Relaxed structures from a DFT study of SiH4 adsorbed on bare rutile GeO2(110)

They can include metastable forms and reference structures, such as a clean host or a free molecule. Learned potentials proposed many of the starting structures, and made any amorphous part.

A slab (Ge48H4O96Si), relaxed in r2SCAN+rVV10 with the first 72 atoms held:
149
Lattice="10.6193 0 0 3.3333 10.0826 0 0 0 29" pbc="T T F"
O 6.471 0.84 5
O 8.796 2.521 5
O 11.121 4.201 5
O 2.828 5.881 5
O 5.153 7.562 5
O 7.479 9.242 5
Ge 5.308 0 6.067
Ge 7.633 1.681 6.067
Ge 9.959 3.361 6.067
Ge 12.284 5.041 6.067
Ge 3.99 6.722 6.067
Ge 6.316 8.402 6.067
O 8.778 0.096 6.162
O 4.163 1.584 6.163
O 11.103 1.776 6.162
O 6.489 3.264 6.163
O 2.809 3.457 6.162
O 8.814 4.944 6.163
O 5.135 5.137 6.162
O 11.139 6.625 6.163
O 7.46 6.818 6.162
O 2.846 8.305 6.163
O 9.786 8.498 6.162
O 5.171 9.986 6.163
Ge 10.618 0 6.459
Ge 2.324 1.68 6.459
Ge 4.649 3.361 6.459
Ge 6.975 5.041 6.459
Ge 9.3 6.722 6.459
Ge 11.626 8.402 6.459
O 6.47 0.84 7.44
O 8.796 2.52 7.44
O 11.121 4.2 7.44
O 2.827 5.881 7.44
O 5.153 7.561 7.44
O 7.478 9.242 7.44
O 10.617 0 8.256
O 2.323 1.68 8.256
O 4.649 3.361 8.256
O 6.974 5.041 8.256
O 9.299 6.722 8.256
O 11.625 8.402 8.256
Ge 6.47 0.84 9.282
Ge 8.795 2.52 9.282
Ge 11.121 4.2 9.282
Ge 2.827 5.881 9.282
Ge 5.152 7.561 9.282
Ge 7.478 9.242 9.282
O 8.347 0.692 9.391
O 4.593 0.988 9.39
O 10.672 2.372 9.391
O 6.918 2.668 9.39
O 2.378 4.053 9.391
O 9.244 4.349 9.39
O 4.704 5.733 9.391
O 11.569 6.029 9.39
O 7.029 7.413 9.391
O 3.276 7.71 9.39
O 9.355 9.094 9.391
O 5.601 9.39 9.39
Ge 1.161 0.84 9.512
Ge 3.486 2.52 9.512
Ge 5.811 4.201 9.512
Ge 8.137 5.881 9.512
Ge 10.462 7.562 9.512
Ge 12.788 9.242 9.512
O 10.617 -0.001 10.677
O 2.323 1.68 10.677
O 4.649 3.36 10.677
O 6.974 5.041 10.677
O 9.3 6.721 10.677
O 11.625 8.402 10.677
O 2.82 5.885 11.244
O 7.48 9.241 11.243
O 6.495 0.851 11.257
O 8.792 2.527 11.269
O 11.096 4.187 11.255
O 5.157 7.558 11.251
Ge 5.317 0.014 12.387
Ge 12.273 5.028 12.387
Ge 3.987 6.72 12.414
Ge 6.314 8.408 12.412
O 8.749 0.138 12.542
O 4.198 1.534 12.529
Ge 7.665 1.705 12.491
O 11.076 1.817 12.549
O 6.512 3.221 12.543
Ge 9.929 3.333 12.489
O 2.772 3.506 12.529
O 5.091 5.192 12.527
O 11.167 6.576 12.541
O 7.427 6.876 12.543
O 2.887 8.25 12.529
O 9.746 8.541 12.539
O 5.211 9.93 12.535
Ge 2.325 1.679 12.641
Ge 4.645 3.361 12.642
O 8.847 4.915 12.561
Ge 6.97 5.037 12.616
Ge 9.298 6.725 12.617
Ge 11.63 8.405 12.608
Ge 10.617 0.002 12.652
O 6.451 0.818 13.654
O 11.14 4.217 13.651
O 2.824 5.882 13.664
O 5.157 7.559 13.674
O 7.479 9.242 13.66
O 8.794 2.526 13.753
O 2.347 1.667 14.487
O 4.62 3.371 14.489
O 6.943 5.053 14.455
O 9.292 6.75 14.527
O 11.641 8.394 14.451
O 3.35 10.06 14.495
Ge 6.465 0.833 15.437
Ge 11.13 4.204 15.431
Ge 7.469 9.239 15.448
Ge 2.834 5.89 15.456
Ge 5.154 7.555 15.466
O 8.263 0.682 15.711
O 10.694 2.458 15.7
O 6.884 2.594 15.694
O 9.325 4.383 15.715
Ge 8.1 5.825 15.721
O 11.596 6.001 15.74
Ge 10.514 7.605 15.731
Ge 1.149 0.877 15.849
O 4.632 0.912 15.769
O 2.341 4.13 15.773
O 4.676 5.784 15.775
O 7.017 7.443 15.77
O 3.314 7.663 15.775
O 9.31 9.111 15.756
O 5.643 9.317 15.787
Ge 3.48 2.517 15.861
Ge 8.79 2.52 15.906
Ge 5.8 4.151 15.853
Ge 12.785 9.276 15.856
O 10.595 0.05 16.929
O 2.333 1.668 16.933
O 4.627 3.361 16.943
O 7.014 5.003 16.887
O 11.62 8.373 16.904
O 9.301 6.736 16.962
H 8.789 2.54 17.427
H 10.627 5.113 18.451
Si 9.671 6.246 18.537
H 8.409 5.815 19.162
H 10.281 7.396 19.226
